Relaxed structures from a DFT study of Se on Si's site at the single Shockley stacking fault (3,1) on (0001) in SiC (P63mc); 4H polytype

They can include metastable forms, forms that only their symmetry keeps from distorting, and reference structures, such as a clean host or a free molecule. Many lattices were held, and may come from another functional. Learned potentials proposed many of the starting structures, and made any amorphous part.

A periodic cell with the fault and a point defect at one site (144 C, 1 Se and 143 Si atoms), relaxed in r2SCAN:
288
Lattice="9.2277 -5.3276 0 0 10.6552 0 -1.538 -0.8879 30.2142" pbc="T T T"
Si 4.615 -2.663 0.009
Si 7.675 -2.621 0.03
Si 3.119 -0.007 0.03
Si 6.151 0.001 0.005
Si 7.661 2.632 0.03
Si 1.553 2.707 0.03
Si 4.613 2.664 0.009
Si 0 5.33 0.009
Si 3.076 5.329 0.004
Si 6.108 5.321 0.03
Si 1.567 7.959 0.03
C 4.617 -2.664 1.902
C 7.692 -2.658 1.908
C 3.08 -0.002 1.908
C 6.153 0.001 1.9
C 1.537 2.67 1.908
C 4.612 2.664 1.901
C 7.685 2.664 1.908
C 0.001 5.332 1.902
C 3.077 5.329 1.9
C 6.149 5.325 1.908
C 1.544 7.992 1.908
C 0.001 0.001 1.969
Si 7.71 -4.45 2.521
Si 3.079 -1.776 2.533
Si 6.153 -1.774 2.531
Si 1.519 0.878 2.521
Si 4.615 0.889 2.531
Si 7.691 0.889 2.531
Si 0.001 3.555 2.533
Si 3.076 3.553 2.531
Si 6.15 3.552 2.533
Si 1.539 6.217 2.531
Si 4.614 6.217 2.531
Si 0.001 8.903 2.521
C 7.683 -4.434 4.42
C 3.077 -1.775 4.417
C 6.151 -1.774 4.416
C 1.547 0.893 4.42
C 4.616 0.89 4.416
C 7.691 0.887 4.416
C 0.001 3.553 4.416
C 3.079 3.553 4.416
C 6.152 3.552 4.417
C 1.539 6.214 4.416
C 4.613 6.218 4.416
C 0.001 8.871 4.42
Si 6.152 -3.551 5.048
Si 1.535 -0.885 5.043
Si 4.614 -0.886 5.046
Si 7.69 -0.888 5.046
Si 0.001 1.773 5.043
Si 3.077 1.777 5.048
Si 6.154 1.777 5.046
Si 1.539 4.439 5.046
Si 4.615 4.442 5.046
Si 7.694 4.442 5.043
Si 0.001 7.104 5.048
Si 3.076 7.105 5.046
C 6.15 -3.55 6.94
C 1.538 -0.888 6.937
C 4.614 -0.887 6.938
C 7.69 -0.889 6.938
C 0 1.776 6.937
C 3.079 1.777 6.941
C 6.154 1.776 6.939
C 1.539 4.439 6.939
C 4.615 4.441 6.939
C 7.69 4.44 6.937
C 0.001 7.1 6.94
C 3.075 7.104 6.938
Si 7.69 -4.439 7.559
Si 3.075 -1.775 7.56
Si 6.151 -1.776 7.561
Si 1.539 0.888 7.559
Si 4.615 0.889 7.561
Si 7.691 0.887 7.561
Si 0.001 3.55 7.56
Si 3.077 3.552 7.561
Si 6.153 3.552 7.56
Si 1.538 6.215 7.561
Si 4.614 6.217 7.561
Si 0 8.879 7.559
C 7.69 -4.44 9.446
C 3.076 -1.776 9.447
C 6.152 -1.776 9.448
C 1.539 0.888 9.447
C 4.615 0.888 9.448
C 7.69 0.887 9.448
C 0.001 3.551 9.447
C 3.077 3.552 9.448
C 6.152 3.552 9.447
C 1.539 6.215 9.448
C 4.614 6.216 9.448
C 0.001 8.879 9.446
Si 4.614 -2.664 10.076
Si 7.69 -2.664 10.076
Si 0.001 0 10.075
Si 3.077 0 10.076
Si 6.153 0 10.077
Si 1.539 2.664 10.076
Si 4.615 2.664 10.076
Si 7.691 2.664 10.076
Si 0.001 5.327 10.076
Si 3.077 5.328 10.077
Si 6.152 5.328 10.076
Si 1.538 7.991 10.076
C 4.615 -2.664 11.969
C 7.691 -2.664 11.969
C 0.001 0 11.969
C 3.077 0 11.969
C 6.153 0 11.969
C 1.539 2.664 11.969
C 4.615 2.664 11.969
C 7.691 2.664 11.969
C 0.001 5.328 11.969
C 3.077 5.328 11.969
C 6.153 5.328 11.969
C 1.539 7.992 11.969
Si 7.691 -4.44 12.591
Si 3.077 -1.776 12.591
Si 6.153 -1.776 12.591
Si 1.539 0.888 12.591
Si 4.615 0.888 12.591
Si 7.691 0.888 12.591
Si 0.001 3.552 12.591
Si 3.077 3.552 12.591
Si 6.153 3.552 12.591
Si 1.539 6.216 12.591
Si 4.615 6.216 12.591
Si 0.001 8.88 12.591
C 7.691 -4.439 14.479
C 3.077 -1.775 14.479
C 6.153 -1.776 14.479
C 1.54 0.888 14.479
C 4.615 0.889 14.479
C 7.691 0.888 14.479
C 0.002 3.552 14.479
C 3.078 3.552 14.479
C 6.153 3.552 14.479
C 1.54 6.216 14.478
C 4.615 6.216 14.479
C 0.002 8.88 14.479
Si 6.153 -3.551 15.102
Si 1.539 -0.887 15.103
Si 4.615 -0.887 15.102
Si 7.691 -0.888 15.102
Si 0.001 1.776 15.102
Si 3.078 1.776 15.102
Si 6.153 1.776 15.102
Si 1.539 4.44 15.102
Si 4.616 4.44 15.103
Si 7.691 4.44 15.103
Si 0.002 7.104 15.102
Si 3.077 7.104 15.102
C 6.153 -3.551 16.99
C 1.539 -0.888 16.99
C 4.615 -0.887 16.989
C 7.691 -0.887 16.99
C 0.001 1.776 16.99
C 3.077 1.776 16.99
C 6.153 1.777 16.99
C 1.539 4.44 16.989
C 4.615 4.44 16.99
C 7.691 4.44 16.99
C 0.001 7.104 16.99
C 3.077 7.104 16.99
Si 4.615 -2.663 17.618
Si 7.691 -2.663 17.618
Si 0.001 0 17.619
Si 3.077 0 17.618
Si 6.153 0.001 17.618
Si 1.539 2.664 17.618
Si 4.615 2.664 17.619
Si 7.691 2.664 17.619
Si 0.001 5.328 17.618
Si 3.077 5.328 17.618
Si 6.153 5.328 17.619
Si 1.539 7.992 17.618
C 4.614 -2.664 19.51
C 7.69 -2.664 19.511
C 0 0 19.511
C 3.076 0 19.51
C 6.152 0 19.51
C 1.538 2.664 19.51
C 4.614 2.664 19.511
C 7.69 2.664 19.511
C 0 5.328 19.51
C 3.076 5.328 19.51
C 6.152 5.328 19.511
C 1.538 7.992 19.511
Si 6.152 -3.551 20.138
Si 1.538 -0.888 20.138
Si 4.614 -0.888 20.137
Si 7.69 -0.887 20.137
Si 0 1.776 20.138
Si 3.076 1.776 20.137
Si 6.152 1.776 20.138
Si 1.538 4.44 20.137
Si 4.614 4.44 20.138
Si 7.69 4.44 20.139
Si 0 7.104 20.138
Si 3.077 7.104 20.137
C 6.151 -3.551 22.031
C 1.538 -0.888 22.031
C 4.613 -0.888 22.028
C 7.689 -0.887 22.029
C -0.001 1.776 22.031
C 3.074 1.776 22.029
C 6.151 1.776 22.031
C 1.537 4.44 22.028
C 4.613 4.44 22.031
C 7.689 4.44 22.032
C 0 7.104 22.031
C 3.076 7.103 22.029
Si 4.613 -2.662 22.652
Si 7.689 -2.662 22.652
Si 0 0 22.654
Si 3.076 0 22.652
Si 6.15 -0.001 22.652
Si 1.537 2.665 22.652
Si 4.612 2.663 22.652
Si 7.689 2.663 22.654
Si 0 5.327 22.652
Si 3.074 5.328 22.652
Si 6.151 5.328 22.654
Si 1.539 7.991 22.652
C 4.613 -2.66 24.539
C 7.689 -2.66 24.538
C 0.001 0.001 24.543
C 3.078 0 24.539
C 6.149 -0.001 24.539
C 1.538 2.667 24.539
C 4.61 2.662 24.538
C 7.689 2.662 24.543
C 0.002 5.326 24.539
C 3.073 5.327 24.539
C 6.15 5.329 24.543
C 1.54 7.99 24.538
Si 7.689 -4.433 25.167
Si 3.075 -1.775 25.172
Si 6.151 -1.776 25.172
Si 1.544 0.892 25.165
Si 4.614 0.888 25.172
Si 7.689 0.88 25.165
Si 6.145 3.549 25.167
Si 0 3.552 25.172
Si 3.075 3.553 25.172
Si 1.537 6.216 25.172
Si 4.606 6.22 25.165
Si 0.005 8.876 25.167
C 7.689 -4.424 27.06
C 3.075 -1.773 27.069
C 6.15 -1.776 27.07
C 1.55 0.896 27.051
C 4.615 0.888 27.069
C 7.689 0.874 27.051
C 6.138 3.545 27.059
C 0.001 3.551 27.069
C 3.075 3.554 27.069
C 1.536 6.216 27.069
C 4.601 6.223 27.051
C 0.013 8.872 27.06
Si 4.612 -2.663 27.69
Si 7.689 -2.659 27.692
Si 0.006 0.004 27.653
Si 3.077 0.002 27.689
Si 6.152 -0.001 27.69
Si 1.539 2.665 27.689
Si 4.609 2.663 27.691
Si 7.689 2.657 27.653
Si -0.001 5.327 27.69
Si 3.074 5.33 27.689
Si 6.145 5.332 27.653
Si 1.541 7.99 27.692
C 4.604 -2.654 29.582
C 7.69 -2.667 29.588
C 3.088 0.006 29.582
C 6.149 -0.012 29.582
C 0.152 0.089 29.553
C 7.69 2.489 29.553
C 1.548 2.674 29.582
C 4.618 2.667 29.588
C 0.002 5.315 29.582
C 3.063 5.333 29.582
C 6 5.416 29.553
C 1.534 7.995 29.588
Se 7.69 4.441 29.667

A periodic cell with the fault and a point defect at one site (144 C, 1 Se and 143 Si atoms), relaxed in r2SCAN:
288
Lattice="9.2277 -5.3276 0 0 10.6552 0 -1.538 -0.8879 30.2142" pbc="T T T"
Si 4.614 -2.662 -0.001
Si 7.693 -2.613 -0.001
Si 7.662 2.643 0.005
Si 0.001 5.327 -0.001
Si 6.119 5.314 0.005
Si 1.583 7.969 -0.001
Se 8.752 5.053 0.175
C 4.613 -2.661 1.897
C 7.692 -2.664 1.896
C 3.082 0 1.89
C 6.153 -0.002 1.896
C 1.541 2.669 1.89
C 4.616 2.665 1.889
C 7.692 2.651 1.902
C 0.002 5.326 1.897
C 3.074 5.33 1.896
C 6.142 5.336 1.902
C 1.539 7.994 1.896
C 0.001 0.001 2.035
Si 3.079 -1.768 2.519
Si 6.148 -1.773 2.52
Si 1.578 0.911 2.521
Si 4.617 0.89 2.514
Si 7.69 0.877 2.525
Si 0.008 3.551 2.519
Si 3.079 3.554 2.514
Si 6.151 3.552 2.517
Si 1.538 6.211 2.52
Si 4.604 6.221 2.525
Si 7.649 -4.419 2.571
Si -0.002 8.834 2.571
C 7.683 -4.434 4.437
C 3.076 -1.775 4.409
C 6.151 -1.776 4.41
C 1.54 0.89 4.413
C 4.615 0.889 4.406
C 7.69 0.884 4.414
C 0.001 3.551 4.409
C 3.077 3.553 4.407
C 6.153 3.553 4.408
C 1.537 6.216 4.41
C 4.611 6.218 4.414
C 0.001 8.871 4.437
Si 1.543 -0.886 5.047
Si 4.614 -0.885 5.04
Si 7.69 -0.89 5.042
Si 0.004 1.78 5.047
Si 3.08 1.779 5.042
Si 6.152 1.775 5.04
Si 1.54 4.439 5.04
Si 4.613 4.441 5.04
Si 3.073 7.105 5.043
Si 6.142 -3.546 5.054
Si 7.684 4.437 5.052
Si 0 7.092 5.054
C 6.148 -3.55 6.942
C 1.538 -0.887 6.937
C 4.613 -0.887 6.934
C 7.689 -0.89 6.935
C 0.001 1.776 6.938
C 3.077 1.777 6.935
C 6.152 1.776 6.934
C 1.538 4.44 6.934
C 4.614 4.44 6.934
C 7.688 4.439 6.94
C -0.001 7.1 6.942
C 3.074 7.104 6.936
Si 7.689 -4.439 7.561
Si 3.076 -1.775 7.559
Si 6.151 -1.774 7.561
Si 1.539 0.889 7.56
Si 4.614 0.888 7.558
Si 7.688 0.886 7.56
Si 0 3.552 7.559
Si 3.076 3.552 7.558
Si 6.15 3.551 7.56
Si 1.538 6.214 7.561
Si 4.611 6.215 7.56
Si 0 8.879 7.561
C 7.69 -4.439 9.446
C 3.077 -1.775 9.445
C 6.152 -1.775 9.446
C 1.539 0.889 9.445
C 4.614 0.888 9.444
C 7.689 0.888 9.446
C 0 3.553 9.445
C 3.076 3.552 9.444
C 6.152 3.552 9.445
C 1.539 6.216 9.446
C 4.613 6.216 9.446
C 0.001 8.88 9.445
Si 4.614 -2.663 10.076
Si 7.69 -2.663 10.076
Si 0.001 0.001 10.076
Si 3.077 0.001 10.075
Si 6.152 0.001 10.077
Si 1.539 2.665 10.075
Si 4.614 2.664 10.076
Si 7.69 2.664 10.076
Si 0 5.328 10.076
Si 3.076 5.328 10.077
Si 6.152 5.328 10.076
Si 1.539 7.992 10.076
C 4.615 -2.663 11.968
C 7.691 -2.663 11.968
C 0.001 0.001 11.968
C 3.077 0.001 11.967
C 6.153 0.001 11.968
C 1.539 2.665 11.967
C 4.615 2.665 11.968
C 7.691 2.665 11.968
C 0.001 5.329 11.968
C 3.077 5.328 11.968
C 6.153 5.329 11.968
C 1.539 7.993 11.968
Si 7.691 -4.439 12.591
Si 3.078 -1.775 12.591
Si 6.153 -1.775 12.591
Si 1.539 0.889 12.591
Si 4.615 0.889 12.592
Si 7.691 0.889 12.592
Si 0.001 3.553 12.592
Si 3.077 3.553 12.592
Si 6.153 3.553 12.591
Si 1.539 6.217 12.591
Si 4.615 6.217 12.592
Si 0.001 8.881 12.591
C 7.692 -4.438 14.478
C 3.078 -1.774 14.478
C 6.154 -1.775 14.478
C 1.54 0.89 14.477
C 4.616 0.889 14.478
C 7.692 0.89 14.478
C 0.002 3.553 14.478
C 3.078 3.553 14.478
C 6.154 3.553 14.478
C 1.54 6.217 14.478
C 4.616 6.217 14.478
C 0.002 8.881 14.478
Si 6.154 -3.55 15.103
Si 1.54 -0.886 15.103
Si 4.616 -0.886 15.103
Si 7.692 -0.886 15.103
Si 0.002 1.777 15.103
Si 3.078 1.777 15.103
Si 6.154 1.777 15.103
Si 1.54 4.441 15.103
Si 4.616 4.441 15.103
Si 7.692 4.441 15.103
Si 0.002 7.105 15.103
Si 3.078 7.105 15.103
C 6.155 -3.55 16.989
C 1.54 -0.886 16.989
C 4.617 -0.886 16.989
C 7.692 -0.886 16.989
C 0.003 1.777 16.989
C 3.078 1.777 16.989
C 6.154 1.778 16.989
C 1.541 4.441 16.989
C 4.617 4.441 16.989
C 7.692 4.441 16.989
C 0.003 7.105 16.989
C 3.079 7.105 16.989
Si 4.617 -2.662 17.619
Si 7.693 -2.662 17.619
Si 0.003 0.002 17.619
Si 3.079 0.002 17.619
Si 6.155 0.002 17.619
Si 1.541 2.665 17.619
Si 4.617 2.665 17.62
Si 7.692 2.665 17.62
Si 0.003 5.329 17.619
Si 3.079 5.329 17.619
Si 6.155 5.329 17.62
Si 1.541 7.993 17.619
C 4.617 -2.662 19.51
C 7.693 -2.662 19.51
C 0.003 0.002 19.51
C 3.079 0.002 19.509
C 6.155 0.002 19.51
C 1.541 2.666 19.51
C 4.617 2.665 19.511
C 7.693 2.666 19.511
C 0.003 5.33 19.51
C 3.079 5.329 19.51
C 6.155 5.329 19.511
C 1.541 7.993 19.51
Si 6.155 -3.55 20.139
Si 1.541 -0.886 20.139
Si 4.617 -0.886 20.138
Si 7.693 -0.886 20.139
Si 0.003 1.778 20.139
Si 3.079 1.778 20.139
Si 6.155 1.778 20.14
Si 1.541 4.442 20.138
Si 4.617 4.441 20.14
Si 7.693 4.441 20.14
Si 0.003 7.106 20.139
Si 3.079 7.105 20.139
C 6.155 -3.55 22.031
C 1.542 -0.886 22.03
C 4.617 -0.886 22.028
C 7.693 -0.886 22.03
C 0.003 1.778 22.03
C 3.079 1.778 22.031
C 6.154 1.777 22.032
C 1.541 4.442 22.028
C 4.617 4.441 22.032
C 7.693 4.441 22.031
C 0.003 7.106 22.031
C 3.079 7.106 22.03
Si 4.617 -2.661 22.654
Si 7.693 -2.661 22.655
Si 0.005 0.003 22.653
Si 3.08 0.001 22.655
Si 6.154 0 22.653
Si 1.541 2.667 22.655
Si 4.616 2.665 22.656
Si 7.693 2.665 22.655
Si 0.004 5.329 22.654
Si 3.077 5.33 22.653
Si 6.155 5.33 22.655
Si 1.542 7.994 22.655
C 4.617 -2.66 24.54
C 7.694 -2.661 24.541
C 0.007 0.004 24.536
C 3.081 0.001 24.539
C 6.154 -0.001 24.538
C 1.541 2.668 24.538
C 4.617 2.666 24.543
C 7.695 2.665 24.543
C 0.004 5.328 24.54
C 3.076 5.33 24.538
C 6.155 5.332 24.543
C 1.542 7.994 24.541
Si 7.7 -4.436 25.17
Si 3.079 -1.772 25.174
Si 6.155 -1.775 25.173
Si 1.545 0.893 25.171
Si 4.617 0.888 25.173
Si 7.692 0.884 25.165
Si 0.005 3.553 25.174
Si 3.077 3.555 25.173
Si 6.155 3.554 25.168
Si 1.54 6.219 25.173
Si 4.611 6.22 25.165
Si 0.008 8.887 25.17
C 7.702 -4.435 27.06
C 3.078 -1.772 27.068
C 6.154 -1.777 27.067
C 1.548 0.894 27.053
C 4.619 0.888 27.065
C 7.69 0.877 27.057
C 0.004 3.552 27.068
C 3.078 3.557 27.065
C 6.158 3.555 27.069
C 1.538 6.219 27.067
C 4.604 6.222 27.057
C 0.01 8.888 27.06
Si 7.711 2.658 27.637
Si 6.157 5.349 27.637
Si 4.613 -2.659 27.691
Si 7.694 -2.664 27.694
Si 0.012 0.007 27.72
Si 3.076 0.005 27.694
Si 6.151 -0.004 27.695
Si 1.543 2.662 27.694
Si 4.61 2.662 27.687
Si 0.003 5.325 27.691
Si 3.072 5.329 27.695
Si 1.539 7.996 27.694
C 7.718 2.506 29.505
C 6.029 5.431 29.505
C 4.606 -2.658 29.582
C 7.699 -2.659 29.584
C 0.077 0.045 29.551
C 3.089 -0.003 29.583
C 6.146 -0.02 29.584
C 1.542 2.677 29.583
C 4.6 2.656 29.568
C 0.001 5.318 29.582
C 3.056 5.333 29.584
C 1.547 7.998 29.584
Si 1.522 -0.868 30.197
Si 4.609 -0.888 30.211
Si 0.009 1.753 30.197
Si 3.066 1.771 30.201
Si 1.535 4.436 30.211

A periodic cell with the fault and a point defect at one site (144 C, 1 Se and 143 Si atoms), relaxed in r2SCAN:
288
Lattice="9.2277 -5.3276 0 0 10.6552 0 -1.538 -0.8879 30.2142" pbc="T T T"
Si 4.611 -2.66 0.002
Si 7.667 -2.632 0.003
Si 3.116 0.006 0.003
Si 6.153 0.001 0.001
Si 7.676 2.628 0.002
Si 1.564 2.696 0.002
Si 4.621 2.668 0.002
Si 0.002 5.323 0.002
Si 3.077 5.328 0.001
Si 6.115 5.334 0.003
Si 1.554 7.956 0.003
C 4.613 -2.661 1.898
C 7.688 -2.666 1.899
C 3.077 0.006 1.899
C 6.154 0.001 1.899
C 1.544 2.662 1.899
C 4.619 2.667 1.898
C 7.697 2.663 1.899
C 0.002 5.325 1.898
C 3.078 5.329 1.899
C 6.155 5.334 1.899
C 1.535 7.991 1.899
C 0.002 0.001 2.194
Si 3.075 -1.773 2.524
Si 6.15 -1.774 2.527
Si 4.618 0.892 2.527
Si 7.693 0.886 2.527
Si 0.002 3.549 2.525
Si 3.082 3.553 2.527
Si 6.157 3.555 2.524
Si 1.539 6.213 2.527
Si 4.614 6.219 2.527
Si 7.674 -4.428 2.575
Si 1.558 0.899 2.575
Si 0.002 8.86 2.575
C 3.075 -1.773 4.414
C 6.15 -1.774 4.416
C 4.619 0.892 4.416
C 7.693 0.885 4.416
C 0.002 3.55 4.414
C 3.082 3.554 4.416
C 6.157 3.554 4.414
C 1.539 6.213 4.416
C 4.613 6.22 4.416
C 7.672 -4.427 4.454
C 1.56 0.901 4.454
C 0.002 8.857 4.454
Si 4.614 -0.884 5.046
Si 7.69 -0.89 5.046
Si 6.157 1.777 5.046
Si 1.542 4.438 5.046
Si 4.618 4.444 5.046
Si 3.075 7.104 5.046
Si 6.141 -3.544 5.065
Si 1.541 -0.887 5.058
Si 0.002 1.778 5.058
Si 3.09 1.784 5.065
Si 7.691 4.44 5.058
Si 0.002 7.09 5.065
C 1.54 -0.888 6.948
C 4.614 -0.885 6.941
C 7.69 -0.89 6.941
C 0.001 1.777 6.948
C 6.156 1.777 6.941
C 1.54 4.438 6.941
C 4.617 4.443 6.941
C 7.69 4.44 6.948
C 3.075 7.104 6.941
C 6.145 -3.547 6.953
C 3.085 1.781 6.953
C 0.001 7.095 6.953
Si 7.689 -4.438 7.567
Si 3.077 -1.775 7.566
Si 6.15 -1.773 7.568
Si 1.542 0.89 7.567
Si 4.619 0.89 7.568
Si 7.69 0.885 7.568
Si 0.001 3.552 7.566
Si 3.08 3.555 7.568
Si 6.153 3.552 7.566
Si 1.54 6.213 7.568
Si 4.612 6.217 7.568
Si 0.001 8.877 7.567
C 7.69 -4.438 9.453
C 3.078 -1.776 9.452
C 6.152 -1.774 9.453
C 1.539 0.889 9.453
C 4.616 0.888 9.453
C 7.689 0.888 9.454
C 0.001 3.554 9.452
C 3.077 3.554 9.453
C 6.151 3.552 9.452
C 1.54 6.215 9.453
C 4.613 6.216 9.454
C 0.001 8.879 9.453
Si 4.615 -2.663 10.082
Si 7.691 -2.662 10.081
Si 0.001 0.001 10.08
Si 3.077 0 10.081
Si 6.153 0.001 10.084
Si 1.539 2.665 10.081
Si 4.614 2.664 10.082
Si 7.69 2.664 10.081
Si 0.001 5.329 10.082
Si 3.077 5.328 10.084
Si 6.152 5.328 10.081
Si 1.539 7.992 10.081
C 4.614 -2.663 11.974
C 7.69 -2.663 11.973
C 0 0.001 11.973
C 3.076 0 11.973
C 6.152 0.001 11.975
C 1.538 2.665 11.973
C 4.614 2.664 11.974
C 7.69 2.665 11.973
C 0 5.329 11.974
C 3.076 5.328 11.975
C 6.152 5.328 11.973
C 1.538 7.992 11.973
Si 7.69 -4.439 12.594
Si 3.076 -1.775 12.595
Si 6.152 -1.775 12.596
Si 1.538 0.889 12.594
Si 4.614 0.889 12.596
Si 7.69 0.889 12.596
Si 0 3.553 12.595
Si 3.076 3.552 12.596
Si 6.152 3.552 12.595
Si 1.538 6.216 12.595
Si 4.614 6.216 12.596
Si 0 8.88 12.595
C 7.69 -4.439 14.481
C 3.076 -1.775 14.482
C 6.152 -1.776 14.482
C 1.538 0.888 14.481
C 4.614 0.888 14.482
C 7.69 0.889 14.482
C 0 3.552 14.481
C 3.076 3.552 14.482
C 6.152 3.552 14.482
C 1.538 6.216 14.482
C 4.614 6.216 14.482
C 0 8.88 14.482
Si 6.152 -3.552 15.105
Si 1.538 -0.887 15.105
Si 4.614 -0.888 15.105
Si 7.69 -0.887 15.105
Si 0 1.776 15.105
Si 3.076 1.776 15.105
Si 6.152 1.776 15.105
Si 1.538 4.44 15.105
Si 4.614 4.44 15.105
Si 7.69 4.44 15.105
Si 0 7.104 15.105
Si 3.076 7.104 15.105
C 6.152 -3.552 16.992
C 1.537 -0.888 16.991
C 4.614 -0.888 16.991
C 7.689 -0.888 16.991
C 0 1.776 16.991
C 3.076 1.776 16.991
C 6.152 1.776 16.991
C 1.537 4.44 16.991
C 4.614 4.44 16.991
C 7.689 4.44 16.992
C -0.001 7.104 16.992
C 3.075 7.104 16.991
Si 4.613 -2.664 17.619
Si 7.69 -2.664 17.619
Si 0 0 17.62
Si 3.075 0 17.619
Si 6.151 0 17.619
Si 1.537 2.664 17.619
Si 4.614 2.664 17.62
Si 7.689 2.664 17.62
Si -0.001 5.328 17.619
Si 3.076 5.328 17.619
Si 6.152 5.328 17.62
Si 1.538 7.992 17.62
C 4.613 -2.664 19.51
C 7.689 -2.664 19.51
C -0.001 0 19.511
C 3.074 0 19.51
C 6.151 0 19.51
C 1.537 2.663 19.51
C 4.613 2.664 19.511
C 7.689 2.664 19.511
C -0.002 5.328 19.51
C 3.075 5.328 19.509
C 6.151 5.328 19.511
C 1.537 7.992 19.511
Si 6.151 -3.552 20.138
Si 1.537 -0.888 20.138
Si 4.613 -0.888 20.135
Si 7.688 -0.888 20.137
Si -0.001 1.776 20.138
Si 3.075 1.776 20.137
Si 6.151 1.776 20.138
Si 1.537 4.44 20.135
Si 4.612 4.44 20.138
Si 7.689 4.44 20.139
Si -0.001 7.103 20.138
Si 3.075 7.103 20.137
C 6.15 -3.552 22.03
C 1.537 -0.888 22.03
C 4.612 -0.888 22.025
C 7.688 -0.889 22.029
C -0.001 1.776 22.03
C 3.074 1.776 22.028
C 6.15 1.775 22.03
C 1.536 4.439 22.024
C 4.612 4.439 22.03
C 7.688 4.439 22.031
C -0.001 7.103 22.03
C 3.074 7.103 22.029
Si 4.612 -2.662 22.649
Si 3.077 -0.001 22.649
Si 6.149 -0.002 22.649
Si 1.537 2.666 22.649
Si 0 5.326 22.649
Si 3.072 5.327 22.649
Si 7.688 -2.664 22.652
Si -0.001 0 22.652
Si 4.612 2.663 22.652
Si 7.688 2.663 22.652
Si 6.149 5.328 22.652
Si 1.537 7.991 22.652
C 4.611 -2.66 24.534
C 7.689 -2.663 24.539
C 0.002 0.001 24.539
C 3.08 0 24.534
C 6.148 -0.004 24.534
C 1.539 2.668 24.534
C 4.613 2.663 24.539
C 7.689 2.661 24.539
C 0.002 5.324 24.534
C 3.07 5.327 24.534
C 6.148 5.329 24.539
C 1.538 7.991 24.539
Si 7.689 -4.438 25.165
Si 3.074 -1.774 25.169
Si 6.15 -1.778 25.169
Si 1.548 0.894 25.156
Si 4.616 0.888 25.17
Si 7.689 0.876 25.156
Si 0.001 3.55 25.169
Si 3.077 3.554 25.169
Si 6.149 3.551 25.165
Si 1.535 6.216 25.169
Si 4.603 6.222 25.156
Si 0.001 8.878 25.165
C 1.559 0.9 27.038
C 7.69 0.865 27.039
C 4.594 6.228 27.039
C 7.69 -4.439 27.06
C 3.073 -1.77 27.065
C 6.15 -1.781 27.065
C 4.621 0.889 27.065
C 0.003 3.546 27.065
C 3.08 3.557 27.065
C 6.153 3.552 27.06
C 1.532 6.217 27.065
C 0.001 8.88 27.06
Si 0.025 0.015 27.643
Si 7.691 2.636 27.643
Si 6.128 5.342 27.643
Si 4.607 -2.66 27.689
Si 7.69 -2.665 27.692
Si 3.083 0.005 27.689
Si 6.153 -0.007 27.689
Si 1.546 2.668 27.689
Si 4.616 2.665 27.692
Si 0 5.32 27.689
Si 3.07 5.333 27.689
Si 1.537 7.993 27.692
C 0.168 0.097 29.497
C 7.691 2.472 29.496
C 5.988 5.425 29.497
C 7.691 -2.669 29.585
C 4.598 -2.647 29.58
C 3.1 0.008 29.58
C 6.149 -0.022 29.581
C 1.557 2.68 29.58
C 4.621 2.668 29.585
C 0.006 5.305 29.58
C 3.055 5.336 29.581
C 1.534 7.996 29.585
Se -1.537 -0.887 30.192
